Relaxed crystal structures

U2TiC2 (Cmcm), relaxed in r2SCAN:
{"group": "Cmcm", "cell": {"a": 3.294, "b": 5.571, "c": 14.874}, "sites": [["U", "8f", 0, 0.2391, 0.0682], ["Ti", "4c", 0, 0.905, 0.25], ["C", "8f", 0, 0.4259, 0.6652]]}

U2TiC2 (C2/m), relaxed in r2SCAN:
{"group": "C2/m", "cell": {"a": 5.564, "b": 3.302, "c": 7.518, "beta": 97.95}, "sites": [["Ti", "2a", 0, 0, 0], ["C", "4i", 0.3622, 0, 0.1669], ["U", "4i", 0.7352, 0, 0.3661]]}

U2TiC2 (I4/mmm), relaxed in r2SCAN:
{"group": "I4/mmm", "cell": {"a": 3.552, "c": 13.177}, "sites": [["Ti", "2a", 0, 0, 0], ["C", "4e", 0, 0, 0.1618], ["U", "4e", 0, 0, 0.3454]]}

U2TiC2 (C2/m), relaxed in r2SCAN:
{"group": "C2/m", "cell": {"a": 5.552, "b": 3.278, "c": 15.086, "beta": 96.96}, "sites": [["C", "2a", 0, 0, 0], ["Ti", "4i", 0.3586, 0, 0.0788], ["C", "4i", 0.7186, 0, 0.1647], ["U", "4i", 0.0915, 0, 0.2632], ["U", "4i", 0.6288, 0, 0.3986], ["C", "2c", 0, 0, 0.5]]}

U2TiC2 (C2/m), relaxed in r2SCAN:
{"group": "C2/m", "cell": {"a": 10.665, "b": 3.254, "c": 17.748, "beta": 111}, "sites": [["C", "2a", 0, 0, 0], ["Ti", "4i", 0.6602, 0, 0.038], ["C", "4i", 0.3223, 0, 0.0793], ["Ti", "4i", 0.9766, 0, 0.1092], ["C", "4i", 0.6335, 0, 0.16], ["U", "4i", 0.3004, 0, 0.2065], ["U", "4i", 0.6283, 0, 0.3127], ["C", "4i", 0.3016, 0, 0.3437], ["U", "4i", 0.9694, 0, 0.3487], ["U", "4i", 0.3308, 0, 0.4843], ["C", "2c", 0, 0, 0.5]]}

U2TiC2 (Pm), relaxed in r2SCAN:
{"group": "Pm", "cell": {"a": 5.213, "b": 3.248, "c": 41.183, "beta": 93.84}, "sites": [["C", "1a", 0, 0, 0], ["U", "1a", 0.3727, 0, 0.0376], ["U", "1b", 0.7612, 0.5, 0.0281], ["C", "1b", 0.1422, 0.5, 0.0673], ["U", "1b", 0.5254, 0.5, 0.1082], ["U", "1a", 0.9006, 0, 0.097], ["C", "1a", 0.2857, 0, 0.1365], ["U", "1a", 0.6702, 0, 0.1769], ["U", "1b", 0.0503, 0.5, 0.166], ["C", "1b", 0.4357, 0.5, 0.2063], ["U", "1b", 0.8204, 0.5, 0.2464], ["U", "1a", 0.1998, 0, 0.2355], ["C", "1a", 0.5853, 0, 0.2757], ["U", "1a", 0.9708, 0, 0.3157], ["U", "1b", 0.3502, 0.5, 0.3049], ["C", "1b", 0.7356, 0.5, 0.345], ["U", "1b", 0.1209, 0.5, 0.3851], ["U", "1a", 0.5004, 0, 0.3743], ["C", "1a", 0.8849, 0, 0.4144], ["U", "1a", 0.2701, 0, 0.4543], ["U", "1b", 0.649, 0.5, 0.4435], ["C", "1b", 0.0347, 0.5, 0.4837], ["U", "1b", 0.4194, 0.5, 0.5235], ["U", "1a", 0.7975, 0, 0.5126], ["C", "1a", 0.1818, 0, 0.5526], ["U", "1a", 0.5622, 0, 0.5929], ["U", "1b", 0.945, 0.5, 0.582], ["C", "1b", 0.3115, 0.5, 0.6175], ["U", "1b", 0.6728, 0.5, 0.661], ["U", "1a", 0.1458, 0, 0.6581], ["C", "1b", 1.0113, 0.5, 0.6978], ["C", "1a", 0.5126, 0, 0.6951], ["Ti", "1b", 0.3608, 0.5, 0.7282], ["Ti", "1a", 0.8637, 0, 0.7288], ["C", "1b", 0.7121, 0.5, 0.7572], ["C", "1a", 0.2137, 0, 0.7568], ["Ti", "1b", 0.0614, 0.5, 0.788], ["Ti", "1a", 0.5615, 0, 0.7878], ["C", "1b", 0.4108, 0.5, 0.8175], ["C", "1a", 0.9117, 0, 0.8174], ["Ti", "1b", 0.76, 0.5, 0.8474], ["Ti", "1a", 0.2614, 0, 0.8472], ["C", "1b", 0.1093, 0.5, 0.878], ["C", "1a", 0.6098, 0, 0.8778], ["Ti", "1b", 0.4573, 0.5, 0.9068], ["Ti", "1a", 0.962, 0, 0.9063], ["C", "1b", 0.8079, 0.5, 0.9385], ["C", "1a", 0.3078, 0, 0.9393], ["Ti", "1b", 0.1499, 0.5, 0.9672], ["Ti", "1a", 0.666, 0, 0.964]]}

U2TiC2 (Cmce), relaxed in r2SCAN:
{"group": "Cmce", "cell": {"a": 3.26, "b": 5.552, "c": 15.091}, "sites": [["Ti", "4a", 0, 0, 0], ["C", "8f", 0, 0.3323, 0.0824], ["U", "8f", 0, 0.6744, 0.1816]]}

U2TiC2 (C2), relaxed in r2SCAN:
{"group": "C2", "cell": {"a": 5.651, "b": 3.226, "c": 15.006, "beta": 93.58}, "sites": [["C", "2a", 0, 0, 0], ["Ti", "4c", 0.6793, -0.0004, 0.0787], ["C", "4c", 0.3592, 0.0009, 0.1646], ["U", "4c", 0.046, -0.0099, 0.2629], ["U", "4c", 0.3144, 0.2523, 0.3985], ["C", "2b", 0, 0.2389, 0.5]]}

U2TiC2 (P2/c), relaxed in r2SCAN:
{"group": "P2/c", "cell": {"a": 17.46, "b": 3.19, "c": 10.076, "beta": 96.06}, "sites": [["U", "4g", 0.0487, 0.1191, 0.0976], ["U", "4g", 0.1222, 0.3942, 0.9035], ["U", "4g", 0.2197, 0.3593, 0.5977], ["U", "4g", 0.2951, 0.2036, 0.3958], ["Ti", "4g", 0.3949, 0.243, 0.1408], ["Ti", "4g", 0.4623, 0.2576, 0.8809], ["C", "2e", 0, 0.6278, 0.25], ["C", "2f", 0.5, 0.2438, 0.25], ["C", "4g", 0.168, 0.1397, 0.2495], ["C", "4g", 0.3436, 0.2724, 0.76], ["C", "4g", 0.4237, 0.2488, 0.5094]]}
